Relaxed point defects in Nb3TeI7 (P3m1)

Each is one defect in a periodic cell, named by the atoms that it adds and removes. Nearby atoms may have rearranged, and its site needn't be the most stable one. Unless it was free, the lattice is the bulk crystal's, which may come from another functional.

One interstitial H atom (HI35Nb15Te5, charge +1), loosely relaxed in r2SCAN+rVV10:
56
Lattice="3.8351 -6.6426 6.9489 11.5052 6.6426 0 0 13.2851 6.9489" pbc="T T T"
I 1.908 3.306 1.549
I 5.736 3.309 1.562
I 7.653 6.639 1.555
Te 11.483 6.619 2.067
I 1.909 1.093 5.057
I 5.705 1.106 5.098
I 9.603 1.112 5.101
I 3.807 4.375 5.102
I 11.504 4.391 5.142
I 1.873 7.766 5.097
I 5.773 7.751 5.103
I 7.648 11.017 5.124
I 9.599 14.398 5.105
I 9.554 7.758 5.152
I 7.659 4.417 5.443
I 3.814 -2.234 5.462
I 3.825 11.061 5.451
I 11.487 11.059 5.468
Nb 3.826 -4.91 6.946
Nb 6.152 -0.897 6.932
Nb 9.178 -0.899 6.938
Nb 7.65 1.738 6.934
Nb 5.333 5.745 6.934
Nb 2.305 5.775 6.938
Nb 3.822 8.395 6.943
Nb 9.964 19.031 6.945
Nb 9.95 5.736 6.954
Nb 13.069 5.739 7.005
Nb 11.517 8.439 7.004
Nb 1.512 12.388 6.953
Nb 6.128 12.391 6.965
Nb 9.172 12.404 6.952
Nb 7.66 15.032 6.958
H 12.893 7.436 7.681
I 3.844 -0.011 8.525
I 5.744 3.308 8.51
I 9.597 3.298 8.48
I 13.403 3.301 8.519
I 7.659 6.645 8.485
I 1.894 9.941 8.512
I 5.758 9.937 8.512
I 9.578 9.95 8.523
I 13.428 9.971 8.512
I 3.818 13.286 8.521
I 11.492 13.272 8.515
I 9.592 16.587 8.5
Te 7.663 -0.014 9.009
Te 3.83 6.637 9.013
Te 7.659 13.276 9.028
Te 11.396 6.57 9.09
I 7.659 11.022 12.036
I 3.821 4.379 12.057
I 5.77 7.749 12.059
I 9.536 7.751 12.078
I 13.379 14.394 12.054
I 11.493 11.056 12.406

One interstitial H atom (HI35Nb15Te5, charge -1), loosely relaxed in r2SCAN+rVV10:
56
Lattice="3.8351 -6.6426 6.9489 11.5052 6.6426 0 0 13.2851 6.9489" pbc="T T T"
Nb 9.992 5.771 0.012
I 1.911 3.327 1.553
I 5.736 3.322 1.58
I 7.666 6.672 1.563
Te 11.517 6.666 2.063
I 9.591 14.395 4.95
I 1.946 1.136 5.063
I 5.723 1.13 5.111
I 9.634 1.119 5.121
I 3.835 4.398 5.106
I 11.512 4.385 5.054
I 1.879 7.778 5.141
I 5.792 7.775 5.113
I 9.546 7.792 5.07
I 7.686 11.079 5.086
I 3.844 -2.212 5.43
I 7.659 4.417 5.426
I 3.864 11.082 5.481
I 11.495 11.1 5.473
Nb 3.843 -4.88 6.93
Nb 6.156 -0.872 6.945
Nb 7.677 1.75 6.949
Nb 5.366 5.762 6.944
Nb 9.99 5.772 6.883
Nb 13.011 5.774 6.9
Nb 11.502 8.392 6.914
Nb 9.187 -0.876 6.966
Nb 2.322 5.765 6.96
Nb 3.852 8.405 6.961
Nb 1.535 12.409 6.956
Nb 6.222 12.445 7.015
Nb 9.182 12.446 7.02
Nb 7.705 15.005 7.027
H 9.304 14.223 7.45
I 3.827 0.007 8.482
I 5.756 3.319 8.509
I 9.611 3.324 8.475
I 13.414 3.324 8.467
I 7.689 6.644 8.482
I 5.774 9.942 8.524
I 9.584 9.934 8.498
I 13.453 9.941 8.481
I 1.91 9.953 8.513
I 3.832 13.297 8.537
I 11.551 13.26 8.593
I 9.6 16.652 8.584
Te 7.661 0.009 9.029
Te 3.859 6.634 9.022
Te 11.488 6.629 8.962
Te 7.637 13.251 9.158
I 13.397 14.394 12.047
I 3.838 4.379 12.086
I 5.801 7.759 12.058
I 9.598 7.762 12.05
I 7.679 11.021 12.077
I 11.514 11.054 12.456

One interstitial H atom (HI35Nb15Te5, atomic moments summing to 0.8 μB), loosely relaxed in r2SCAN+rVV10:
56
Lattice="3.8351 -6.6426 6.9489 11.5052 6.6426 0 0 13.2851 6.9489" pbc="T T T"
I 1.926 3.323 1.549
I 5.739 3.323 1.582
I 7.671 6.677 1.559
Te 11.517 6.659 2.063
I 9.579 14.392 5
I 1.96 1.137 5.079
I 5.722 1.13 5.117
I 9.625 1.119 5.111
I 3.843 4.397 5.097
I 11.512 4.383 5.071
I 1.882 7.778 5.128
I 5.794 7.774 5.106
I 9.555 7.783 5.077
I 7.687 11.074 5.111
I 3.843 -2.212 5.44
I 7.666 4.421 5.425
I 3.86 11.081 5.468
I 11.5 11.089 5.466
Nb 3.841 -4.879 6.936
Nb 6.15 -0.873 6.95
Nb 13.829 -0.864 6.95
Nb 7.678 1.761 6.949
Nb 2.333 5.765 6.947
Nb 5.37 5.761 6.939
Nb 9.986 5.767 6.898
Nb 13.022 5.77 6.91
Nb 3.848 8.401 6.949
Nb 11.511 8.393 6.917
Nb 1.528 12.407 6.946
Nb 9.191 -0.873 6.96
Nb 6.183 12.423 6.992
Nb 9.218 12.422 7.023
Nb 7.701 15.052 7.032
H 9.201 14.165 7.559
I 3.83 0.018 8.486
I 5.748 3.314 8.502
I 9.625 3.317 8.475
I 13.406 3.321 8.473
I 7.688 6.655 8.488
I 5.787 9.946 8.5
I 9.591 9.942 8.505
I 13.456 9.946 8.479
I 1.922 9.96 8.512
I 3.84 13.307 8.514
I 11.548 13.28 8.564
I 9.622 16.636 8.552
Te 7.666 0.011 9.024
Te 3.86 6.638 9.016
Te 11.495 6.632 8.974
Te 7.618 13.243 9.136
I 13.399 14.406 12.045
I 3.837 4.387 12.069
I 5.793 7.763 12.054
I 9.606 7.763 12.067
I 7.674 11.028 12.078
I 11.509 11.059 12.438
